Relaxed structures: P-1 HfZrO4(101) [baddeleyite (-101)] on Pbcm CaNb2O4(011)

2 cells of HfZrO4(101) on 1 of CaNb2O4(011), with [010] along [100]; the film is strained by −1.8% and −2.8% in the plane and +2.9% along its normal. The learned potential PET-MAD placed the film on the substrate, for up to three pairs of terminations. DFT then relaxed up to 6 Å on each side of the interface, with the rest of the substrate held and the rest of the film rigid, and the same atoms of each slab alone.

The interface (18 Ca, 20 Hf, 36 Nb, 152 O and 20 Zr atoms), relaxed in r2SCAN+rVV10:
246
Lattice="5.0485 0 0 0 13.2335 0 0 0 57.6" pbc="T T F"
Nb 4.106 1.458 6.795
O 2.727 2.743 7.123
O 2.933 9.247 7.147
O 0.102 13.082 7.457
O 4.852 6.518 7.572
Ca 4.219 10.898 7.923
Nb 1.803 0.999 8.033
Ca 4.03 4.421 8.073
Nb 3.43 7.769 8.124
O 0.068 2.232 8.524
O 2.456 5.955 8.7
O 4.973 8.839 8.838
O 2.637 12.461 8.794
Nb 4.286 0.411 9.385
Nb 0.741 6.956 9.387
O 2.596 1.554 9.892
O 2.418 8.133 9.893
O 0.065 11.79 10.048
O 4.994 5.129 10.096
Ca 0.961 2.989 10.643
Nb 3.298 6.341 10.679
Ca 0.959 9.71 10.716
Nb 1.765 12.951 10.671
O 0.058 0.911 11.283
O 5.005 7.534 11.269
O 2.461 4.544 11.411
O 2.582 11.137 11.406
Nb 0.806 5.721 12.003
Nb 4.25 12.267 11.96
O 2.592 0.203 12.541
O 2.487 6.858 12.56
O 5.01 3.856 12.68
O 0.039 10.449 12.729
Ca 4.082 1.771 13.311
Nb 3.311 5.041 13.292
Ca 4.082 8.311 13.273
Nb 1.738 11.658 13.292
O 5.01 6.226 13.904
O 0.039 12.867 13.855
O 2.487 3.224 14.024
O 2.592 9.879 14.043
Nb 0.804 4.359 14.581
Nb 4.245 11.056 14.62
O 2.457 5.536 15.158
O 2.561 12.191 15.177
O 5.01 2.548 15.346
O 0.039 9.188 15.297
Ca 0.966 0.41 15.89
Nb 3.311 3.757 15.909
Ca 0.966 7.104 15.928
Nb 1.738 10.373 15.909
O 5.01 4.966 16.472
O 0.039 11.559 16.521
O 2.561 8.556 16.641
O 2.457 1.978 16.66
Nb 0.804 3.154 17.237
Nb 4.245 9.691 17.198
O 2.487 4.289 17.794
O 2.592 10.868 17.776
O 5.01 1.287 17.914
O 0.039 7.88 17.963
Nb 3.311 2.472 18.526
Ca 4.082 5.742 18.507
Nb 1.738 9.089 18.526
Ca 4.082 12.436 18.545
O 5.01 3.657 19.138
O 0.039 10.298 19.089
O 2.487 0.655 19.258
O 2.592 7.31 19.277
Nb 0.804 1.79 19.815
Nb 4.245 8.486 19.854
O 2.457 2.966 20.393
O 2.561 9.621 20.412
O 0.039 6.619 20.532
O 5.01 13.212 20.58
Nb 3.311 1.188 21.143
Nb 1.738 7.804 21.143
Ca 0.966 11.074 21.125
Ca 0.966 4.534 21.162
O 5.01 2.397 21.707
O 0.039 8.989 21.755
O 2.561 5.987 21.875
O 2.457 12.642 21.894
Nb 4.245 7.122 22.432
Nb 0.804 0.585 22.472
O 2.487 1.72 23.029
O 2.592 8.299 23.01
O 5.01 11.951 23.149
O 0.039 5.311 23.197
Ca 4.082 3.173 23.742
Nb 1.738 6.52 23.761
Ca 4.082 9.867 23.779
Nb 3.311 13.136 23.761
O 0.039 7.729 24.324
O 5.01 1.088 24.372
O 2.592 4.741 24.511
O 2.487 11.319 24.492
Nb 4.244 5.923 25.087
Nb 0.803 12.437 25.054
O 2.457 0.387 25.631
O 2.552 7.047 25.647
O 0.042 4.056 25.751
O 5.009 10.618 25.802
Ca 0.966 1.943 26.34
Nb 1.742 5.236 26.366
Nb 3.312 11.836 26.366
Ca 0.933 8.475 26.455
O 5.017 13.04 26.935
O 2.563 3.411 27.042
O 0.039 6.387 27.011
O 2.461 10.07 27.076
Nb 4.248 4.538 27.641
Nb 0.792 11.196 27.717
O 0.03 2.684 28.337
O 2.609 5.681 28.26
O 2.474 12.312 28.267
O 4.938 9.356 28.4
Ca 4.055 0.501 28.92
Nb 1.73 3.878 28.911
Nb 3.299 10.484 28.918
Ca 4.129 7.231 29.243
O 2.484 8.678 29.421
O 2.586 2.082 29.571
O 0.098 5.064 29.642
O 4.967 11.807 29.639
Nb 4.246 3.228 30.183
O 2.511 4.234 30.836
O 2.498 10.837 30.786
O 4.867 1.192 31.079
Hf 1.706 8.846 31.221
Hf 1.009 11.998 31.341
Hf 1.586 2.203 31.368
O 2.691 6.942 31.412
O 0.201 7.357 31.437
O 2.333 0.296 31.587
Hf 1.232 5.58 31.739
O 0.186 3.73 32.011
O 0.284 10.176 31.958
O 2.913 2.504 32.843
O 2.932 9.082 32.773
Zr 3.683 0.543 33.157
Zr 3.761 7.206 33.182
O 0.212 12.359 33.332
O 2.672 5.25 33.368
O 2.772 11.846 33.485
O 0.181 5.704 33.609
Zr 4.212 10.408 33.686
Zr 4.158 3.775 33.823
O 0.033 1.901 34.108
O 5.026 8.508 34.198
O 2.436 7.371 34.745
O 2.477 0.769 34.772
Hf 1.659 5.501 35.249
Hf 1.698 12.09 35.215
O 2.679 3.539 35.409
O 2.695 10.131 35.417
O 0.206 10.65 35.584
O 0.203 3.981 35.655
Hf 1.234 2.03 35.789
Hf 1.244 8.68 35.785
O 0.53 0.162 36.359
O 0.53 6.779 36.359
O 3.042 5.671 36.702
O 3.042 12.287 36.702
Zr 3.741 3.775 37.283
Zr 3.741 10.392 37.283
O 2.705 1.824 37.431
O 2.705 8.441 37.431
O 0.165 2.288 37.694
O 0.165 8.905 37.694
Zr 4.177 0.337 37.84
Zr 4.177 6.953 37.84
O 4.876 5.061 38.42
O 4.876 11.678 38.42
O 2.341 3.952 38.763
O 2.341 10.569 38.763
Hf 1.641 2.051 39.311
Hf 1.641 8.668 39.311
O 2.662 0.1 39.465
O 2.662 6.717 39.465
O 0.198 0.57 39.744
O 0.198 7.187 39.744
Hf 1.218 5.237 39.897
Hf 1.218 11.854 39.897
O 0.517 3.336 40.444
O 0.517 9.953 40.444
O 3.03 2.228 40.787
O 3.03 8.845 40.787
Zr 3.728 0.333 41.368
Zr 3.728 6.95 41.368
O 2.693 4.998 41.516
O 2.693 11.615 41.516
O 0.152 5.463 41.78
O 0.152 12.08 41.78
Zr 4.165 3.511 41.925
Zr 4.165 10.128 41.925
O 4.863 1.619 42.505
O 4.863 8.235 42.505
O 2.329 0.51 42.848
O 2.329 7.127 42.848
Hf 1.629 5.226 43.396
Hf 1.629 11.842 43.396
O 2.649 3.275 43.551
O 2.649 9.892 43.551
O 0.186 3.745 43.83
O 0.186 10.362 43.83
Hf 1.205 1.795 43.982
Hf 1.205 8.412 43.982
O 0.505 6.511 44.53
O 0.505 13.127 44.53
O 3.018 5.403 44.872
O 3.018 12.02 44.872
Zr 3.728 3.532 45.483
Zr 3.728 10.149 45.483
O 2.68 1.584 45.605
O 2.68 8.201 45.605
O 0.132 2.009 45.857
O 0.132 8.625 45.857
Zr 4.153 0.056 46.012
Zr 4.153 6.672 46.012
O 4.91 4.829 46.576
O 4.91 11.446 46.576
O 2.394 3.68 47.05
O 2.394 10.297 47.05
Hf 1.608 1.787 47.446
Hf 1.608 8.403 47.446
O 2.629 6.498 47.617
O 2.629 13.115 47.617
O 0.137 0.329 47.994
O 0.137 6.946 47.994
Hf 1.226 4.996 48.193
Hf 1.226 11.612 48.193
O 0.332 3.062 48.488
O 0.332 9.679 48.488
O 2.737 1.942 49.111
O 2.737 8.559 49.111
Zr 3.806 0.078 49.548
Zr 3.806 6.695 49.548
O 2.67 4.894 49.732
O 2.67 11.511 49.732
Zr 4.063 3.266 49.913
O 0.081 5.165 49.932
Zr 4.063 9.883 49.913
O 0.081 11.782 49.932
O 4.473 1.517 50.827
O 4.473 8.134 50.827

The strained slab of P-1 HfZrO4(101) [baddeleyite (-101)] alone (20 Hf, 80 O and 20 Zr atoms), relaxed in r2SCAN+rVV10:
120
Lattice="5.0485 0 0 0 13.2335 0 0 0 33.6" pbc="T T F"
O 1.987 4.04 6.611
O 1.988 10.657 6.611
O 2.62 0.403 7.48
Hf 1.564 2.294 7.499
O 2.62 7.02 7.48
Hf 1.565 8.911 7.499
O 0.184 0.662 7.678
O 0.185 7.279 7.678
Hf 1.321 5.474 7.873
Hf 1.321 12.091 7.873
O 0.242 3.611 8.293
O 0.242 10.228 8.293
O 2.854 2.504 8.932
O 2.854 9.12 8.932
Zr 3.772 0.57 9.218
Zr 3.772 7.186 9.218
O 2.675 5.238 9.422
O 2.675 11.854 9.422
O 0.153 5.675 9.788
O 0.153 12.291 9.788
Zr 4.166 3.77 9.971
Zr 4.166 10.387 9.971
O 4.965 1.882 10.371
O 4.965 8.499 10.371
O 2.408 0.734 10.858
O 2.408 7.351 10.858
Hf 1.643 5.505 11.387
Hf 1.643 12.121 11.387
O 2.657 3.542 11.547
O 2.657 10.159 11.547
O 0.195 3.981 11.823
O 0.195 10.597 11.823
Hf 1.232 2.026 11.94
Hf 1.232 8.643 11.94
O 0.518 0.15 12.521
O 0.518 6.767 12.521
O 3.031 5.659 12.864
O 3.031 12.275 12.864
Zr 3.729 3.764 13.445
Zr 3.729 10.38 13.445
O 2.693 1.812 13.593
O 2.693 8.429 13.593
O 0.153 2.276 13.856
O 0.153 8.893 13.856
Zr 4.166 0.325 14.002
Zr 4.166 6.942 14.002
O 4.864 5.049 14.582
O 4.864 11.666 14.582
O 2.329 3.941 14.925
O 2.329 10.557 14.925
Hf 1.63 2.039 15.473
Hf 1.63 8.656 15.473
O 2.65 0.088 15.627
O 2.65 6.705 15.627
O 0.187 0.558 15.906
O 0.187 7.175 15.906
Hf 1.206 5.226 16.058
Hf 1.206 11.842 16.058
O 0.506 3.325 16.606
O 0.506 9.941 16.606
O 3.018 2.217 16.949
O 3.018 8.833 16.949
Zr 3.717 0.321 17.53
Zr 3.717 6.938 17.53
O 2.681 4.987 17.678
O 2.681 11.603 17.678
O 0.141 5.451 17.942
O 0.141 12.068 17.942
Zr 4.153 3.499 18.087
Zr 4.153 10.116 18.087
O 4.851 1.607 18.668
O 4.851 8.224 18.668
O 2.317 0.498 19.01
O 2.317 7.115 19.01
Hf 1.617 5.214 19.558
Hf 1.617 11.831 19.558
O 2.638 3.263 19.713
O 2.638 9.88 19.713
O 0.174 3.733 19.992
O 0.174 10.35 19.992
Hf 1.194 1.783 20.144
Hf 1.194 8.4 20.144
O 0.493 6.499 20.692
O 0.493 13.116 20.692
O 3.006 5.391 21.034
O 3.006 12.008 21.034
Zr 3.716 3.52 21.645
Zr 3.716 10.137 21.645
O 2.668 1.573 21.767
O 2.668 8.189 21.767
O 0.121 1.997 22.019
O 0.121 8.614 22.019
Zr 4.142 0.044 22.174
Zr 4.142 6.661 22.174
O 4.899 4.817 22.738
O 4.899 11.434 22.738
O 2.383 3.668 23.212
O 2.383 10.285 23.212
Hf 1.597 1.775 23.608
Hf 1.597 8.392 23.608
O 2.617 6.487 23.779
O 2.617 13.103 23.779
O 0.126 0.317 24.156
O 0.126 6.934 24.156
Hf 1.215 4.984 24.355
Hf 1.215 11.601 24.355
O 0.32 3.05 24.65
O 0.32 9.667 24.65
O 2.725 1.93 25.273
O 2.725 8.547 25.273
Zr 3.794 0.067 25.71
Zr 3.794 6.683 25.71
O 2.658 4.882 25.894
O 2.658 11.499 25.894
Zr 4.051 3.254 26.075
O 0.069 5.153 26.094
Zr 4.051 9.871 26.075
O 0.069 11.77 26.094
O 4.461 1.506 26.989
O 4.461 8.122 26.989

The interface (18 Ca, 20 Hf, 36 Nb, 152 O and 20 Zr atoms), relaxed in r2SCAN+rVV10:
246
Lattice="5.0485 0 0 0 13.2335 0 0 0 57.6" pbc="T T F"
Nb 4.106 1.458 6.799
O 2.727 2.743 7.127
O 2.933 9.247 7.151
O 0.102 13.082 7.461
O 4.852 6.518 7.575
Ca 4.219 10.898 7.926
Nb 1.803 0.999 8.037
Ca 4.03 4.421 8.077
Nb 3.43 7.769 8.128
O 0.068 2.232 8.528
O 2.456 5.955 8.704
O 4.973 8.839 8.842
O 2.637 12.461 8.797
Nb 4.286 0.411 9.389
Nb 0.741 6.956 9.391
O 2.596 1.554 9.895
O 2.418 8.133 9.897
O 4.994 5.129 10.1
O 0.065 11.79 10.052
Ca 0.961 2.989 10.646
Nb 3.298 6.341 10.683
Ca 0.959 9.71 10.72
Nb 1.765 12.951 10.675
O 0.058 0.911 11.287
O 5.005 7.534 11.273
O 2.461 4.544 11.414
O 2.582 11.137 11.409
Nb 0.806 5.721 12.007
Nb 4.25 12.267 11.963
O 2.592 0.203 12.545
O 2.487 6.858 12.564
O 5.01 3.856 12.684
O 0.039 10.449 12.732
Ca 4.082 1.771 13.314
Nb 3.311 5.041 13.296
Ca 4.082 8.311 13.277
Nb 1.738 11.658 13.296
O 5.01 6.226 13.907
O 0.039 12.867 13.859
O 2.487 3.224 14.027
O 2.592 9.879 14.046
Nb 0.804 4.359 14.585
Nb 4.245 11.056 14.624
O 2.457 5.536 15.162
O 2.561 12.191 15.181
O 5.01 2.548 15.35
O 0.039 9.188 15.301
Ca 0.966 0.41 15.894
Nb 3.311 3.757 15.913
Ca 0.966 7.104 15.932
Nb 1.738 10.373 15.913
O 5.01 4.966 16.476
O 0.039 11.559 16.525
O 2.561 8.556 16.645
O 2.457 1.978 16.663
Nb 0.804 3.154 17.241
Nb 4.245 9.691 17.202
O 2.487 4.289 17.798
O 2.592 10.868 17.779
O 5.01 1.287 17.918
O 0.039 7.88 17.967
Nb 3.311 2.472 18.53
Ca 4.082 5.742 18.511
Nb 1.738 9.089 18.53
Ca 4.082 12.436 18.549
O 5.01 3.657 19.142
O 0.039 10.298 19.093
O 2.487 0.655 19.262
O 2.592 7.31 19.28
Nb 0.804 1.79 19.819
Nb 4.245 8.486 19.858
O 2.457 2.966 20.396
O 2.561 9.621 20.415
O 0.039 6.619 20.535
O 5.01 13.212 20.584
Nb 3.311 1.188 21.147
Nb 1.738 7.804 21.147
Ca 0.966 11.074 21.128
Ca 0.966 4.534 21.166
O 5.01 2.397 21.71
O 0.039 8.989 21.759
O 2.561 5.987 21.879
O 2.457 12.642 21.898
Nb 4.245 7.122 22.436
Nb 0.804 0.585 22.475
O 2.487 1.72 23.032
O 2.592 8.299 23.013
O 0.039 5.311 23.201
O 5.01 11.951 23.152
Ca 4.082 3.173 23.745
Nb 1.738 6.52 23.764
Ca 4.082 9.867 23.783
Nb 3.311 13.136 23.764
O 0.039 7.729 24.327
O 5.01 1.088 24.376
O 2.592 4.741 24.515
O 2.487 11.319 24.496
Nb 4.245 5.922 25.092
Nb 0.803 12.44 25.057
O 2.457 0.388 25.634
O 2.553 7.048 25.651
O 0.045 4.055 25.756
O 5.008 10.621 25.804
Ca 0.969 1.946 26.348
Nb 1.746 5.236 26.373
Nb 3.311 11.838 26.369
Ca 0.934 8.474 26.455
O 5.015 13.042 26.937
O 0.042 6.388 27.016
O 2.568 3.412 27.051
O 2.459 10.072 27.085
Nb 4.254 4.537 27.648
Nb 0.789 11.202 27.715
O 0.041 2.68 28.349
O 2.614 5.683 28.267
O 2.473 12.317 28.267
O 4.943 9.365 28.4
Ca 4.053 0.508 28.931
Nb 1.737 3.879 28.924
Nb 3.309 10.493 28.924
Ca 4.134 7.231 29.258
O 2.499 8.695 29.442
O 2.597 2.092 29.583
O 0.094 5.064 29.628
O 4.965 11.801 29.616
Nb 4.253 3.236 30.194
O 2.523 4.246 30.844
O 2.499 10.88 30.775
O 4.896 1.13 31.128
Zr 1.726 8.895 31.254
Zr 1.6 2.223 31.422
O 2.72 6.975 31.447
Zr 1.008 12.07 31.353
O 0.206 7.38 31.462
O 2.393 0.314 31.627
Zr 1.259 5.608 31.763
O 0.16 3.764 32.022
O 0.291 10.233 31.991
O 2.984 9.118 32.805
O 2.956 2.529 32.894
Hf 3.735 0.572 33.173
Hf 3.808 7.236 33.193
O 2.734 5.272 33.388
O 0.242 12.394 33.387
O 2.829 11.871 33.499
O 0.205 5.734 33.642
Hf 4.255 10.438 33.722
Hf 4.199 3.802 33.844
O 0.094 1.933 34.086
O 0.026 8.534 34.194
O 2.556 0.791 34.796
O 2.506 7.393 34.759
Zr 1.763 12.118 35.244
Zr 1.724 5.527 35.286
O 2.756 3.574 35.44
O 2.773 10.16 35.443
O 0.248 10.667 35.605
O 0.245 3.997 35.668
Zr 1.29 2.053 35.799
Zr 1.298 8.706 35.797
O 0.585 0.194 36.399
O 0.585 6.811 36.399
O 3.12 5.702 36.742
O 3.12 12.319 36.742
Hf 3.82 3.801 37.29
Hf 3.82 10.418 37.29
O 2.799 1.85 37.445
O 2.799 8.467 37.445
O 0.214 2.32 37.724
O 0.214 8.937 37.724
Hf 4.243 0.37 37.876
Hf 4.243 6.987 37.876
O 4.944 5.086 38.423
O 4.944 11.703 38.423
O 2.431 3.978 38.766
O 2.431 10.595 38.766
Zr 1.733 2.083 39.347
Zr 1.733 8.7 39.347
O 2.768 0.131 39.495
O 2.768 6.748 39.495
O 0.26 0.596 39.759
O 0.26 7.213 39.759
Zr 1.296 5.261 39.904
Zr 1.296 11.878 39.904
O 0.598 3.368 40.485
O 0.598 9.985 40.485
O 3.132 2.26 40.827
O 3.132 8.877 40.827
Hf 3.832 0.359 41.376
Hf 3.832 6.975 41.376
O 2.812 5.024 41.53
O 2.812 11.641 41.53
O 0.227 5.495 41.809
O 0.227 12.111 41.809
Hf 4.256 3.545 41.961
Hf 4.256 10.162 41.961
O 4.956 1.644 42.509
O 4.956 8.261 42.509
O 2.443 0.536 42.852
O 2.443 7.153 42.852
Zr 1.745 5.257 43.433
Zr 1.745 11.874 43.433
O 2.781 3.306 43.581
O 2.781 9.922 43.581
O 0.273 3.77 43.844
O 0.273 10.387 43.844
Zr 1.308 1.819 43.989
Zr 1.308 8.435 43.989
O 0.61 6.543 44.57
O 0.61 13.16 44.57
O 3.145 5.434 44.913
O 3.145 12.051 44.913
Hf 3.858 3.56 45.495
Hf 3.858 10.177 45.495
O 2.817 1.606 45.616
O 2.817 8.223 45.616
O 0.234 2.039 45.885
O 0.234 8.656 45.885
Hf 4.268 0.085 46.052
Hf 4.268 6.701 46.052
O 5.034 4.856 46.576
O 5.034 11.473 46.576
O 2.538 3.702 47.066
O 2.538 10.319 47.066
Zr 1.742 1.816 47.468
Zr 1.742 8.432 47.468
O 2.779 6.529 47.652
O 2.779 13.146 47.652
O 0.247 0.349 48.014
O 0.247 6.966 48.014
Zr 1.351 5.018 48.217
Zr 1.351 11.634 48.217
O 0.43 3.09 48.498
O 0.43 9.706 48.498
O 2.85 1.969 49.158
O 2.85 8.586 49.158
Hf 3.943 0.106 49.562
Hf 3.943 6.723 49.562
O 2.814 4.921 49.762
O 2.814 11.538 49.762
Hf 4.187 3.291 49.929
Hf 4.187 9.908 49.929
O 0.201 5.185 49.962
O 0.201 11.802 49.962
O 4.612 1.547 50.823
O 4.612 8.163 50.823

The strained slab of P-1 HfZrO4(101) [baddeleyite (-101)] alone (20 Hf, 80 O and 20 Zr atoms), relaxed in r2SCAN+rVV10:
120
Lattice="5.0485 0 0 0 13.2335 0 0 0 33.6" pbc="T T F"
O 2.033 4.075 6.611
O 2.034 10.691 6.612
O 2.691 0.432 7.524
Zr 1.632 2.321 7.517
O 2.691 7.049 7.524
Zr 1.632 8.937 7.518
O 0.231 0.697 7.708
O 0.231 7.313 7.708
Zr 1.372 5.508 7.887
Zr 1.372 12.125 7.888
O 0.313 3.646 8.339
O 0.311 10.263 8.338
O 2.944 2.538 8.955
O 2.943 9.154 8.956
Hf 3.84 0.598 9.254
Hf 3.84 7.215 9.254
O 2.758 5.261 9.451
O 2.758 11.878 9.451
O 0.196 5.713 9.823
O 0.197 12.329 9.823
Hf 4.227 3.804 9.996
Hf 4.227 10.421 9.995
O 5.016 1.911 10.389
O 5.017 8.528 10.388
O 2.482 0.765 10.868
O 2.483 7.382 10.869
Zr 1.722 5.536 11.426
Zr 1.722 12.152 11.426
O 2.749 3.58 11.58
O 2.749 10.197 11.581
O 0.252 4.007 11.841
O 0.252 10.623 11.841
Zr 1.299 2.06 11.961
Zr 1.299 8.677 11.961
O 0.587 0.188 12.566
O 0.587 6.805 12.566
O 3.122 5.696 12.908
O 3.122 12.313 12.908
Hf 3.821 3.795 13.457
Hf 3.821 10.412 13.457
O 2.801 1.844 13.611
O 2.801 8.461 13.611
O 0.216 2.314 13.89
O 0.216 8.931 13.89
Hf 4.245 0.364 14.042
Hf 4.245 6.981 14.042
O 4.945 5.08 14.59
O 4.945 11.697 14.59
O 2.433 3.972 14.933
O 2.433 10.589 14.933
Zr 1.734 2.077 15.514
Zr 1.734 8.694 15.514
O 2.77 0.126 15.662
O 2.77 6.742 15.662
O 0.262 0.59 15.925
O 0.262 7.207 15.925
Zr 1.298 5.255 16.071
Zr 1.298 11.872 16.071
O 0.6 3.362 16.651
O 0.6 9.979 16.651
O 3.134 2.254 16.994
O 3.134 8.871 16.994
Hf 3.834 0.353 17.542
Hf 3.834 6.97 17.542
O 2.814 5.019 17.697
O 2.814 11.635 17.697
O 0.229 5.489 17.975
O 0.229 12.105 17.975
Hf 4.258 3.539 18.128
Hf 4.258 10.156 18.128
O 4.958 1.638 18.675
O 4.958 8.255 18.675
O 2.445 0.53 19.018
O 2.445 7.147 19.018
Zr 1.747 5.252 19.599
Zr 1.747 11.868 19.599
O 2.782 3.3 19.747
O 2.782 9.917 19.747
O 0.275 3.765 20.011
O 0.275 10.381 20.011
Zr 1.31 1.813 20.156
Zr 1.31 8.43 20.156
O 0.612 6.537 20.737
O 0.612 13.154 20.737
O 3.146 5.429 21.079
O 3.146 12.045 21.079
Hf 3.86 3.554 21.662
Hf 3.86 10.171 21.662
O 2.819 1.601 21.782
O 2.819 8.217 21.782
O 0.236 2.034 22.051
O 0.236 8.65 22.051
Hf 4.27 0.079 22.218
Hf 4.27 6.695 22.218
O 5.036 4.85 22.743
O 5.036 11.467 22.743
O 2.54 3.696 23.232
O 2.54 10.313 23.232
Zr 1.744 1.81 23.635
Zr 1.744 8.427 23.635
O 2.781 6.523 23.818
O 2.781 13.14 23.818
O 0.249 0.343 24.181
O 0.249 6.96 24.181
Zr 1.353 5.012 24.383
Zr 1.353 11.629 24.383
O 0.432 3.084 24.665
O 0.432 9.701 24.665
O 2.852 1.963 25.325
O 2.852 8.58 25.325
Hf 3.945 0.101 25.729
Hf 3.945 6.718 25.729
O 2.815 4.916 25.928
O 2.815 11.532 25.928
Hf 4.189 3.285 26.095
O 0.203 5.179 26.128
Hf 4.189 9.902 26.095
O 0.203 11.796 26.128
O 4.614 1.541 26.989
O 4.614 8.158 26.989
